Relaxed structures: Pnna BiTaO4(010) on F-43m ZnS(110)

3 cells of BiTaO4(010) on 4 of ZnS(110), with [100] along [001]; the film is strained by +2.0% and −4.7% in the plane and +0.6% along its normal. The learned potential PET-MAD placed the film on the substrate, for up to three pairs of terminations. DFT then relaxed up to 6 Å on each side of the interface, with the rest of the substrate held and the rest of the film rigid, and the same atoms of each slab alone.

The interface (24 Bi, 96 O, 40 S, 24 Ta and 40 Zn atoms), relaxed in r2SCAN+rVV10:
224
Lattice="0 5.3705 0 -15.19 0 0 0 0 56" pbc="T T F"
S -11.394 4.121 7.269
S -7.597 4.121 7.269
S -3.799 4.121 7.269
S -0.002 4.121 7.269
Zn -13.294 3.067 7.834
Zn -9.497 3.067 7.834
Zn -5.699 3.067 7.834
Zn -1.902 3.067 7.834
Zn -15.188 5.366 9.209
Zn -11.391 5.366 9.209
Zn -7.593 5.366 9.209
Zn -3.796 5.366 9.209
S -13.29 1.343 9.311
S -9.493 1.343 9.311
S -5.695 1.343 9.311
S -1.898 1.343 9.311
Zn -13.29 2.696 11.217
Zn -9.493 2.696 11.217
Zn -5.695 2.696 11.217
Zn -1.898 2.696 11.217
S -11.391 4.047 11.168
S -7.594 4.047 11.168
S -3.796 4.047 11.168
S 0.001 4.047 11.168
Zn -11.393 0 13.088
Zn -7.595 0 13.088
Zn -3.798 0 13.088
Zn 0 0 13.088
S -13.291 1.343 13.088
S -9.494 1.343 13.088
S -5.696 1.343 13.088
S -1.899 1.343 13.088
Zn -13.291 2.685 14.986
Zn -9.494 2.685 14.986
Zn -5.696 2.685 14.986
Zn -1.899 2.685 14.986
S -11.393 4.028 14.986
S -7.595 4.028 14.986
S -3.798 4.028 14.986
S 0 4.028 14.986
Zn -11.393 0 16.885
Zn -7.595 0 16.885
Zn -3.798 0 16.885
Zn 0 0 16.885
S -13.291 1.343 16.885
S -9.494 1.343 16.885
S -5.696 1.343 16.885
S -1.899 1.343 16.885
Zn -13.291 2.685 18.784
Zn -9.494 2.685 18.784
Zn -5.696 2.685 18.784
Zn -1.899 2.685 18.784
S -11.393 4.028 18.784
S -7.595 4.028 18.784
S -3.798 4.028 18.784
S 0 4.028 18.784
Zn -15.171 0.048 20.601
Zn -3.857 0.047 20.613
S -13.247 1.308 20.624
S -1.914 1.337 20.641
S -9.489 1.338 20.713
S -5.757 1.348 20.712
Zn -11.332 5.287 20.774
Zn -7.649 5.275 20.813
Zn -13.09 2.74 22.404
Zn -1.899 2.773 22.454
S -15.134 4.006 22.468
S -3.848 4.036 22.506
Zn -9.552 2.663 22.629
Zn -5.888 2.726 22.59
S -11.351 4.105 22.752
S -7.684 4.069 22.821
Zn -0.061 0.403 23.826
Zn -3.708 0.435 23.877
S -13.316 1.419 24.313
S -1.846 1.555 24.404
S -5.462 1.62 24.608
S -9.56 1.283 24.699
Zn -7.188 0.692 25.673
Zn -11.554 0.803 25.808
Bi -13.792 3.481 26.177
Bi -8.998 3.527 26.19
Bi -3.817 3.626 26.365
O -11.908 4.486 26.806
O -7.004 4.518 26.87
O -2.957 1.827 26.991
O -7.807 1.947 27.032
O -1.902 4.353 26.973
O -12.72 1.867 27.055
O -14.988 2.77 27.942
O -9.684 0.033 28.042
O -10.037 2.8 28.006
O -14.698 5.34 28.05
O -4.605 5.277 28.031
O -5.022 2.766 28.096
Ta -13.71 1.397 28.708
Ta -8.627 1.426 28.723
Ta -3.554 1.357 28.697
Ta -1.111 4.126 28.658
Ta -11.253 4.182 28.716
Ta -6.235 4.163 28.67
O -12.16 0.438 29.335
O -7.113 0.458 29.339
O -2.097 0.305 29.378
O -2.39 2.937 29.389
O -12.629 3.11 29.38
O -7.635 3.126 29.407
O -14.523 1.617 30.479
O -9.479 1.619 30.497
O -4.416 1.624 30.499
O -10.373 4.301 30.488
O -5.351 4.303 30.498
O -0.223 4.311 30.519
Bi -11.069 0.789 31.671
Bi -6.005 0.789 31.671
Bi -0.942 0.789 31.671
Bi -13.85 3.471 31.666
Bi -8.787 3.471 31.666
Bi -3.724 3.471 31.666
O -10.341 2.615 32.843
O -5.278 2.615 32.843
O -0.215 2.615 32.843
O -14.578 5.298 32.844
O -9.515 5.298 32.844
O -4.452 5.298 32.844
O -12.429 1.403 33.951
O -7.366 1.403 33.951
O -2.303 1.403 33.951
O -12.488 4.088 33.954
O -7.424 4.088 33.954
O -2.361 4.088 33.954
Ta -13.722 0.173 34.624
Ta -8.659 0.173 34.624
Ta -3.596 0.173 34.624
Ta -11.189 2.859 34.63
Ta -6.126 2.859 34.63
Ta -1.062 2.859 34.63
O -14.977 1.441 35.304
O -9.914 1.441 35.304
O -4.85 1.441 35.304
O -15.005 4.127 35.314
O -9.941 4.127 35.314
O -4.878 4.127 35.314
O -12.039 2.596 36.412
O -6.975 2.596 36.412
O -1.912 2.596 36.412
O -12.882 5.287 36.415
O -7.819 5.287 36.415
O -2.756 5.287 36.415
Bi -11.317 0.771 37.581
Bi -6.254 0.771 37.581
Bi -1.191 0.771 37.581
Bi -13.601 3.454 37.58
Bi -8.538 3.454 37.58
Bi -3.474 3.454 37.58
O -12.874 1.628 38.754
O -7.811 1.628 38.754
O -2.748 1.628 38.754
O -12.044 4.317 38.753
O -6.981 4.317 38.753
O -1.918 4.317 38.753
O -15.01 0.145 39.863
O -9.947 0.145 39.863
O -4.883 0.145 39.863
O -14.972 2.832 39.861
O -9.909 2.832 39.861
O -4.846 2.832 39.861
Ta -13.724 1.386 40.539
Ta -8.661 1.386 40.539
Ta -3.598 1.386 40.539
Ta -11.194 4.072 40.538
Ta -6.131 4.072 40.538
Ta -1.067 4.072 40.538
O -12.457 0.132 41.219
O -7.394 0.132 41.219
O -2.33 0.132 41.219
O -12.463 2.816 41.215
O -7.399 2.816 41.215
O -2.336 2.816 41.215
O -14.568 1.642 42.327
O -9.505 1.642 42.327
O -4.441 1.642 42.327
O -10.352 4.324 42.327
O -5.289 4.324 42.327
O -0.225 4.324 42.327
Bi -11.069 0.789 43.496
Bi -6.005 0.789 43.496
Bi -0.942 0.789 43.496
Bi -13.85 3.471 43.491
Bi -8.787 3.471 43.491
Bi -3.724 3.471 43.491
O -14.518 5.332 44.624
O -9.455 5.332 44.624
O -4.392 5.332 44.624
O -10.37 2.654 44.696
O -5.306 2.654 44.696
O -0.243 2.654 44.696
O -12.262 1.208 45.778
O -7.199 1.208 45.778
O -2.136 1.208 45.778
O -12.746 3.807 45.815
O -7.682 3.807 45.815
O -2.619 3.807 45.815
Ta -13.622 0.097 46.429
Ta -8.559 0.097 46.429
Ta -3.496 0.097 46.429
Ta -11.232 2.849 46.52
Ta -6.169 2.849 46.52
Ta -1.106 2.849 46.52
O -14.852 1.47 47.083
O -9.789 1.47 47.083
O -4.725 1.47 47.083
O -10.231 4.357 47.13
O -5.168 4.357 47.13
O -0.105 4.357 47.13
O -12.851 5.195 48.167
O -7.788 5.195 48.167
O -2.725 5.195 48.167
O -11.831 2.377 48.26
O -6.768 2.377 48.26
O -1.704 2.377 48.26
Bi -10.972 0.496 48.737
Bi -5.908 0.496 48.737
Bi -0.845 0.496 48.737

The strained slab of Pnna BiTaO4(010) alone (24 Bi, 96 O and 24 Ta atoms), relaxed in r2SCAN+rVV10:
144
Lattice="0 5.3705 0 -15.19 0 0 0 0 35.84" pbc="T T F"
Bi -13.759 3.184 6.717
Bi -8.696 3.184 6.717
Bi -3.632 3.184 6.717
O -13.217 1.27 7.274
O -8.154 1.269 7.274
O -3.091 1.269 7.274
O -11.938 3.836 7.364
O -6.875 3.836 7.364
O -1.811 3.836 7.364
O -14.647 2.964 8.61
O -9.584 2.964 8.61
O -4.521 2.964 8.61
O -10.238 0.157 8.681
O -5.175 0.157 8.681
O -0.112 0.157 8.681
Ta -13.768 1.105 9.149
Ta -8.705 1.105 9.149
Ta -3.641 1.105 9.149
Ta -11.281 3.877 9.198
Ta -6.218 3.877 9.198
Ta -1.154 3.877 9.198
O -12.186 2.314 9.784
O -7.123 2.314 9.784
O -2.059 2.314 9.784
O -12.761 5.005 9.826
O -7.697 5.005 9.826
O -2.634 5.005 9.826
O -14.508 1.593 10.938
O -9.445 1.593 10.938
O -4.381 1.593 10.938
O -10.483 4.231 11.01
O -5.42 4.231 11.01
O -0.356 4.231 11.01
Bi -11.08 0.787 12.078
Bi -6.016 0.787 12.078
Bi -0.953 0.787 12.078
Bi -13.861 3.47 12.073
Bi -8.798 3.47 12.073
Bi -3.735 3.47 12.073
O -10.352 2.613 13.25
O -5.289 2.613 13.25
O -0.226 2.613 13.25
O -14.589 5.296 13.252
O -9.526 5.296 13.252
O -4.463 5.296 13.252
O -12.44 1.401 14.358
O -7.377 1.401 14.358
O -2.314 1.401 14.358
O -12.499 4.086 14.362
O -7.435 4.086 14.362
O -2.372 4.086 14.362
Ta -13.733 0.171 15.032
Ta -8.67 0.171 15.032
Ta -3.607 0.171 15.032
Ta -11.2 2.858 15.038
Ta -6.137 2.858 15.038
Ta -1.074 2.858 15.038
O -14.988 1.44 15.712
O -9.925 1.44 15.712
O -4.861 1.44 15.712
O -15.016 4.126 15.722
O -9.952 4.126 15.722
O -4.889 4.126 15.722
O -12.05 2.595 16.82
O -6.986 2.595 16.82
O -1.923 2.595 16.82
O -12.893 5.285 16.823
O -7.83 5.285 16.823
O -2.767 5.285 16.823
Bi -11.328 0.769 17.989
Bi -6.265 0.769 17.989
Bi -1.202 0.769 17.989
Bi -13.612 3.453 17.988
Bi -8.549 3.453 17.988
Bi -3.486 3.453 17.988
O -12.886 1.626 19.162
O -7.822 1.626 19.162
O -2.759 1.626 19.162
O -12.056 4.316 19.161
O -6.992 4.316 19.161
O -1.929 4.316 19.161
O -15.021 0.144 20.27
O -9.958 0.144 20.27
O -4.894 0.144 20.27
O -14.983 2.83 20.269
O -9.92 2.83 20.269
O -4.857 2.83 20.269
Ta -13.735 1.384 20.946
Ta -8.672 1.384 20.946
Ta -3.609 1.384 20.946
Ta -11.205 4.07 20.946
Ta -6.142 4.07 20.946
Ta -1.079 4.07 20.946
O -12.468 0.131 21.627
O -7.405 0.131 21.627
O -2.341 0.131 21.627
O -12.474 2.814 21.622
O -7.41 2.814 21.622
O -2.347 2.814 21.622
O -14.579 1.641 22.735
O -9.516 1.641 22.735
O -4.452 1.641 22.735
O -10.363 4.322 22.734
O -5.3 4.322 22.734
O -0.236 4.322 22.734
Bi -11.08 0.787 23.903
Bi -6.016 0.787 23.903
Bi -0.953 0.787 23.903
Bi -13.861 3.47 23.898
Bi -8.798 3.47 23.898
Bi -3.735 3.47 23.898
O -14.53 5.33 25.032
O -9.466 5.33 25.032
O -4.403 5.33 25.032
O -10.381 2.652 25.103
O -5.317 2.652 25.103
O -0.254 2.652 25.103
O -12.274 1.207 26.186
O -7.21 1.207 26.186
O -2.147 1.207 26.186
O -12.757 3.805 26.223
O -7.693 3.805 26.223
O -2.63 3.805 26.223
Ta -13.633 0.095 26.836
Ta -8.57 0.095 26.836
Ta -3.507 0.095 26.836
Ta -11.243 2.847 26.928
Ta -6.18 2.847 26.928
Ta -1.117 2.847 26.928
O -14.863 1.468 27.491
O -9.8 1.468 27.491
O -4.736 1.468 27.491
O -10.243 4.355 27.538
O -5.179 4.355 27.538
O -0.116 4.355 27.538
O -12.862 5.194 28.575
O -7.799 5.194 28.575
O -2.736 5.194 28.575
O -11.842 2.375 28.668
O -6.779 2.375 28.668
O -1.716 2.375 28.668
Bi -10.983 0.495 29.145
Bi -5.919 0.495 29.145
Bi -0.856 0.495 29.145
